Relaxed crystal structures

Y2IrSe5 (R-3m), relaxed in r2SCAN+rVV10:
{"group": "R-3m", "cell": {"a": 3.944, "c": 45.341}, "sites": [["Y", "6c", 0, 0, 0.2088], ["Ir", "3a", 0, 0, 0], ["Se", "3b", 0, 0, 0.5], ["Se", "6c", 0, 0, 0.092], ["Se", "6c", 0, 0, 0.3579]]}

Y2IrSe5 (Pbam), relaxed in r2SCAN+rVV10:
{"group": "Pbam", "cell": {"a": 8.012, "b": 11.16, "c": 3.89}, "sites": [["Y", "4h", 0.0981, 0.3269, 0.5], ["Ir", "2a", 0, 0, 0], ["Se", "2c", 0, 0.5, 0], ["Se", "4h", 0.1795, 0.0587, 0.5], ["Se", "4g", 0.3754, 0.2957, 0]]}

Y2IrSe5 (C2), relaxed in r2SCAN+rVV10:
{"group": "C2", "cell": {"a": 22.527, "b": 3.829, "c": 8.384, "beta": 100.74}, "sites": [["Y", "4c", 0.1631, 0, 0.0703], ["Y", "4c", 0.1652, 0.9983, 0.5924], ["Ir", "2a", 0, 0.0007, 0], ["Ir", "2b", 0, 0.9919, 0.5], ["Se", "4c", 0.0595, 0.0937, 0.7792], ["Se", "4c", 0.065, 0.5139, 0.1131], ["Se", "4c", 0.0655, 0.5058, 0.4547], ["Se", "4c", 0.2021, 0.4976, 0.3499], ["Se", "4c", 0.2032, 0.5012, 0.8524]]}

Y2IrSe5 (P-1), no spin, relaxed in r2SCAN+rVV10:
{"group": "P-1", "cell": {"a": 11.449, "b": 3.823, "c": 8.338, "alpha": 90.04, "beta": 100.51, "gamma": 80.72}, "sites": [["Y", "2i", 0.3267, 0.8388, 0.0703], ["Y", "2i", 0.3312, 0.8361, 0.5925], ["Ir", "1a", 0, 0, 0], ["Ir", "1b", 0, 0, 0.5], ["Se", "2i", 0.1213, 0.8354, 0.7802], ["Se", "2i", 0.1292, 0.4369, 0.1133], ["Se", "2i", 0.1304, 0.4358, 0.4542], ["Se", "2i", 0.404, 0.2978, 0.3499], ["Se", "2i", 0.407, 0.2966, 0.8524]]}

Y2IrSe5 (P21/m), relaxed in r2SCAN+rVV10:
{"group": "P2_1/m", "cell": {"a": 7.948, "b": 3.903, "c": 12.039, "beta": 105.59}, "sites": [["Ir", "2e", 0.1997, 0.25, 0.047], ["Se", "2e", 0.6494, 0.25, 0.0122], ["Se", "2e", 0.0592, 0.75, 0.1157], ["Se", "2e", 0.4198, 0.25, 0.2376], ["Y", "2e", 0.6937, 0.75, 0.2148], ["Y", "2e", 0.268, 0.75, 0.375], ["Se", "2e", 0.9592, 0.25, 0.315], ["Se", "2e", 0.3376, 0.25, 0.5481]]}

Y2Se3 (Immm), no spin, relaxed in r2SCAN+rVV10:
{"group": "Immm", "cell": {"a": 4.065, "b": 12.573, "c": 5.65}, "sites": [["Y", "4g", 0, 0.34, 0], ["Se", "2c", 0.5, 0.5, 0], ["Se", "4h", 0, 0.3178, 0.5]]}

Y2IrSe5 (C2/m), relaxed in r2SCAN+rVV10:
{"group": "C2/m", "cell": {"a": 16.738, "b": 3.882, "c": 11.794, "beta": 108.63}, "sites": [["Ir", "4i", 0.1926, 0, 0.0858], ["Se", "4i", 0.0493, 0, 0.0977], ["Se", "4i", 0.7033, 0, 0.2287], ["Se", "4i", 0.3351, 0, 0.0592], ["Y", "4i", 0.5349, 0, 0.2733], ["Y", "4i", 0.318, 0, 0.3726], ["Se", "4i", 0.1546, 0, 0.4294], ["Se", "4i", 0.9312, 0, 0.3302]]}

Y2IrSe5 (Cm), relaxed in r2SCAN+rVV10:
{"group": "Im", "cell": {"a": 178.607, "b": 3.934, "c": 5.749, "beta": 91.03}, "sites": [["Ir", "2a", 0.987, 0.5, 0.485], ["Se", "2a", 0.9788, 0, 0.3888], ["Se", "2a", 0.9943, 0, 0.605], ["Se", "2a", 0.991, 0.5, 0.0758], ["Ir", "2a", -0.0004, 0, -0.0108], ["Se", "2a", 0.0061, 0, 0.3613], ["Se", "2a", 0.0076, 0.5, 0.8859], ["Ir", "2a", 0.0133, 0.5, 0.5048], ["Se", "2a", 0.023, 0.5, 0.1946], ["Se", "2a", 0.0211, 0, 0.6574], ["Ir", "2a", 0.0309, 0, 0.3508], ["Se", "2a", 0.0364, 0, 0.9681], ["Se", "2a", 0.0379, 0.5, 0.4926], ["Ir", "2a", 0.0447, 0.5, 0.8677], ["Se", "2a", 0.05, 0.5, 0.2509], ["Se", "2a", 0.0523, 0, 0.7522], ["Ir", "2a", 0.0575, 0, 0.3745], ["Se", "2a", 0.0643, 0, 1.0076], ["Se", "2a", 0.0658, 0.5, 0.4828], ["Ir", "2a", 0.0714, 0.5, 0.8713], ["Se", "2a", 0.0815, 0.5, 0.1794], ["Se", "2a", 0.0791, 0, 0.7168], ["Ir", "2a", 0.0892, 0, 0.0256], ["Se", "2a", 0.0947, 0, 0.4146], ["Se", "2a", 0.0963, 0.5, 0.8897], ["Ir", "2a", 0.103, 0.5, 0.5241], ["Se", "2a", 0.1083, 0.5, 0.1466], ["Se", "2a", 0.1107, 0, 0.6485], ["Ir", "2a", 0.116, 0, 0.0384], ["Se", "2a", 0.1218, 0, 0.4288], ["Se", "2a", 0.1246, 0.5, 0.9521], ["Y", "2a", 0.1348, 0, 0.7545], ["Se", "2a", 0.1381, 0, 0.2629], ["Y", "2a", 0.1491, 0.5, 0.2744], ["Se", "2a", 0.1462, 0.5, 0.7697], ["Se", "2a", 0.1605, 0, 0.2763], ["Y", "2a", 0.1719, 0.5, 0.2825], ["Se", "2a", 0.1732, 0.5, 0.7833], ["Y", "2a", 0.1845, 0, 0.7896], ["Se", "2a", 0.1832, 0, 0.2889], ["Se", "2a", 0.1959, 0.5, 0.7961], ["Y", "2a", 0.2073, 0, 0.8026], ["Se", "2a", 0.2086, 0, 0.3034], ["Y", "2a", 0.2199, 0.5, 0.3097], ["Se", "2a", 0.2186, 0.5, 0.809], ["Se", "2a", 0.2313, 0, 0.3163], ["Y", "2a", 0.2427, 0.5, 0.3228], ["Se", "2a", 0.244, 0.5, 0.8235], ["Y", "2a", 0.2553, 0, 0.8299], ["Se", "2a", 0.254, 0, 0.3292], ["Se", "2a", 0.2667, 0.5, 0.8365], ["Y", "2a", 0.2781, 0, 0.8431], ["Se", "2a", 0.2794, 0, 0.3438], ["Y", "2a", 0.2907, 0.5, 0.3501], ["Se", "2a", 0.2894, 0.5, 0.8494], ["Se", "2a", 0.3021, 0, 0.3567], ["Y", "2a", 0.3136, 0.5, 0.3633], ["Se", "2a", 0.3148, 0.5, 0.8641], ["Y", "2a", 0.3261, 0, 0.8704], ["Se", "2a", 0.3248, 0, 0.3697], ["Se", "2a", 0.3375, 0.5, 0.877], ["Y", "2a", 0.349, 0, 0.8836], ["Se", "2a", 0.3502, 0, 0.3843], ["Y", "2a", 0.3615, 0.5, 0.3906], ["Se", "2a", 0.3603, 0.5, 0.8899], ["Se", "2a", 0.373, 0, 0.3971], ["Y", "2a", 0.3844, 0.5, 0.4036], ["Se", "2a", 0.3857, 0.5, 0.9043], ["Y", "2a", 0.3969, 0, 0.9106], ["Se", "2a", 0.3957, 0, 0.4099], ["Se", "2a", 0.4084, 0.5, 0.9171], ["Y", "2a", 0.4198, 0, 0.9235], ["Se", "2a", 0.4211, 0, 0.4242], ["Y", "2a", 0.4324, 0.5, 0.4305], ["Se", "2a", 0.4311, 0.5, 0.9298], ["Se", "2a", 0.4438, 0, 0.437], ["Y", "2a", 0.4552, 0.5, 0.4432], ["Se", "2a", 0.4564, 0.5, 0.9442], ["Y", "2a", 0.4677, 0, 0.9554], ["Se", "2a", 0.4665, 0, 0.4494]]}

Y2TiSe5 (Pnma), no spin, relaxed in r2SCAN+rVV10:
{"group": "Pnma", "cell": {"a": 11.878, "b": 7.933, "c": 7.489}, "sites": [["Y", "8d", 0.179, 0.0038, 0.0278], ["Ti", "4c", 0.495, 0.25, 0.0788], ["Se", "4c", 0.2041, 0.25, 0.3181], ["Se", "4c", 0.3202, 0.25, 0.836], ["Se", "4c", 0.495, 0.25, 0.4442], ["Se", "8d", 0.0868, 0.0345, 0.6602]]}

Y2IrSe5 (Cm), no spin, relaxed in r2SCAN+rVV10:
{"group": "Cm", "cell": {"a": 36.979, "b": 3.945, "c": 5.687, "beta": 102.94}, "sites": [["Ir", "2a", 0, 0, 0], ["Se", "2a", 0.0283, 0, 0.4247], ["Se", "2a", 0.0407, 0.5, 0.9513], ["Se", "2a", 0.973, 0, 0.5656], ["Se", "2a", 0.9574, 0.5, 0.0204], ["Ir", "2a", 0.9354, 0.5, 0.3963], ["Se", "2a", 0.8947, 0, 0.2519], ["Y", "2a", 0.0926, 0, 0.8595], ["Se", "2a", 0.1095, 0, 0.3864], ["Y", "2a", 0.1635, 0.5, 0.4686], ["Se", "2a", 0.1497, 0.5, 0.9466], ["Se", "2a", 0.2206, 0, 0.5492], ["Y", "2a", 0.2766, 0.5, 0.6307], ["Se", "2a", 0.2834, 0.5, 0.1409], ["Y", "2a", 0.3395, 0, 0.226], ["Se", "2a", 0.3332, 0, 0.7134]]}

Y2IrSe5 (C2/m), relaxed in r2SCAN+rVV10:
{"group": "C2/m", "cell": {"a": 27.989, "b": 3.866, "c": 13.228, "beta": 101.25}, "sites": [["Y", "4i", 0.0638, 0, 0.4988], ["Y", "4i", 0.1822, 0, 0.3776], ["Y", "4i", 0.1863, 0, 0.0607], ["Y", "4i", 0.3137, 0, 0.2765], ["Ir", "4i", 0.0799, 0, 0.8832], ["Ir", "4i", 0.4404, 0, 0.8415], ["Se", "4i", 0.0484, 0, 0.0401], ["Se", "4i", 0.0746, 0, 0.2845], ["Se", "4i", 0.1116, 0, 0.7111], ["Se", "4i", 0.2358, 0, 0.8815], ["Se", "4i", 0.2395, 0, 0.6112], ["Se", "4i", 0.3473, 0, 0.8035], ["Se", "4i", 0.3606, 0, 0.0859], ["Se", "4i", 0.3618, 0, 0.5043], ["Se", "4i", 0.4742, 0, 0.1813], ["Se", "4i", 0.4905, 0, 0.3999]]}
